Relaxed structures from a DFT study of N on O's site in amorphous In-Ga oxide (In:Ga = 2:1)

They can include metastable forms and reference structures, such as a clean host or a free molecule. Learned potentials proposed many of the starting structures, and made any amorphous part.

A periodic cell (Ga24In48NO107, charge -1), relaxed in HSE06:
180
Lattice="13.1454 0 0 0 13.1454 0 0 0 13.1454" pbc="T T T"
Ga 10.738 2.646 0.077
Ga 4.698 2.718 0.089
In 7.545 0.898 0.194
O 11.839 5.961 0.293
O 3.35 11.69 0.44
O 9.712 8.116 0.485
O 4.593 6.523 0.585
O 11.243 10.792 0.626
In 12.122 12.732 0.588
O 8.997 2.356 0.802
O 2.317 8.697 0.818
O 7.231 10.066 0.784
O 5.891 12.814 0.786
O 6.984 5.225 0.878
O 1.408 5.697 0.928
O 0.651 0.922 0.995
O 3.696 1.152 0.97
O 8.962 12.809 1.018
O 3.497 3.728 1.141
In 7.989 7.044 1.125
In 9.162 10.72 1.066
O 6.23 2.324 1.162
In 12.969 4.468 1.435
In 5.444 10.961 1.571
Ga 12.568 9.819 1.702
O 1.021 10.944 1.76
O 11.414 2.95 1.932
In 10.906 6.895 1.886
In 2.282 12.907 1.861
In 7.73 3.719 2.07
O 12.803 7.961 2.057
O 4.457 9.351 2.394
In 5.171 1.007 2.516
In 9.604 0.975 2.531
O 9.23 5.587 2.462
O 11.541 0.032 2.579
In 5.254 5.984 2.558
Ga 2.847 3.726 2.813
O 6.833 7.401 2.777
In 2.451 9.626 2.806
In 12.954 1.656 2.904
O 1.038 3.403 2.993
O 9.414 11.101 3.05
O 4.007 12.347 3.071
O 12.134 5.527 3.163
O 6.072 4.24 3.298
O 10.006 8.069 3.33
O 3.474 5.299 3.492
O 11.966 10.204 3.455
N 8.794 2.633 3.567
O 6.375 10.992 3.582
O 1.407 0.436 3.736
In 10.436 4.016 3.737
Ga 0.271 6.9 3.669
O 3.826 2.394 3.784
O 1.863 7.938 3.842
Ga 10.963 11.756 3.949
In 5.758 8.892 4.074
O 6.201 0.501 4.216
In 8.576 6.903 4.336
O 9.626 0.122 4.61
O 11.988 2.579 4.588
Ga 10.956 8.967 4.622
O 1.596 10.65 4.551
In 8.182 10.864 4.647
Ga 4.989 11.86 4.609
O 4.809 7.132 4.677
O 1.209 5.737 4.869
Ga 2.964 6.558 4.93
In 5.173 3.691 5.017
O 7.679 8.784 4.983
Ga 0.843 12.249 4.956
In 7.861 1.47 5.085
O 12.467 7.826 5.088
In 0.356 3.924 5.291
O 9.857 5.272 5.328
O 4.54 10.144 5.295
O 12.197 12.495 5.257
In 3.032 1.282 5.381
O 10.256 10.549 5.428
O 7.232 5.834 5.472
In 1.043 9.03 5.727
In 11.098 1.079 5.938
O 6.846 3.063 6.138
O 9.949 7.956 6.051
O 4.216 12.778 6.053
O 4.141 5.215 6.206
O 1.818 2.837 6.295
Ga 5.711 6.398 6.326
In 11.329 6.47 6.441
O 2.584 7.806 6.407
O 1.635 13.092 6.436
O 4.434 2.37 6.614
O 7.5 10.835 6.602
O 9.617 2.477 6.68
In 8.262 4.485 6.755
O 12.308 4.722 6.782
O 7.377 0.611 7.01
O 12.715 9.943 7.043
In 8.36 8.944 7.08
In 4.029 9.209 7.097
O 5.83 8.06 7.158
In 10.996 11.127 7.301
O 12.339 1.874 7.431
Ga 3.135 12.09 7.443
O 2.203 10.448 7.482
In 3.238 3.95 7.624
O 10.294 13.05 7.629
Ga 6.051 2.09 7.726
In 6.458 12.043 7.84
O 6.471 5.414 7.885
Ga 8.939 1.277 7.998
In 1.028 1.367 7.988
In 11.261 3.51 8.167
O 4.628 11.121 8.231
O 9.566 4.817 8.377
O 11.294 6.991 8.51
Ga 0.718 10.036 8.508
O 9.602 10.123 8.45
O 7.628 2.522 8.711
O 8.22 7.59 8.681
O 2.575 0.084 8.84
O 2.205 5.385 8.934
O 5.471 0.695 8.988
O 4.832 3.302 8.988
O 2.132 2.763 9.06
Ga 9.594 6.495 9.152
In 6.138 7.682 9.185
O 3.943 8.539 9.155
O 0.802 8.358 9.254
O 10.087 1.974 9.435
Ga 5.927 4.687 9.475
O 13.011 11.24 9.559
O 7.666 12.148 9.586
O 12.492 4.057 9.795
In 2.539 7.222 9.78
Ga 1.169 4.209 9.921
Ga 12.374 7.591 9.858
O 6.383 9.56 10.022
Ga 9.029 10.937 9.991
In 3.769 1.688 10.051
O 0.101 1.037 10.258
O 5.193 6.231 10.285
In 4.411 10.346 10.308
In 11.229 0.592 10.411
Ga 6.442 0.156 10.522
In 1.393 12.45 10.473
In 8.538 2.991 10.576
O 7.234 4.533 10.742
O 10.5 11.852 10.721
O 11.273 8.74 10.814
O 2.42 10.656 10.85
O 9.948 6.45 10.956
O 0 6.439 11.071
O 7.763 1.148 11.34
O 5.226 12.092 11.277
In 12.003 10.53 11.443
In 11.601 5.022 11.526
O 8.859 9.784 11.484
O 2.544 0.715 11.59
O 1.828 3.743 11.571
O 5.038 1.484 11.773
O 10.066 3.659 11.813
Ga 9.74 8.114 11.754
O 2.636 7.063 11.857
O 4.679 4.152 12.045
In 6.826 9.359 12.028
In 0.85 1.954 12.167
In 6.135 5.65 12.181
O 0.238 11.932 12.243
O 7.386 7.381 12.274
O 4.736 9.352 12.325
O 11.255 0.988 12.499
Ga 4.274 13.074 12.652
O 12.56 3.374 12.785
In 2.951 5.1 12.786
O 13.141 9.274 12.831
In 1.809 10.442 12.852
In 0.544 7.288 13.067
Ga 3.782 8.028 13.109
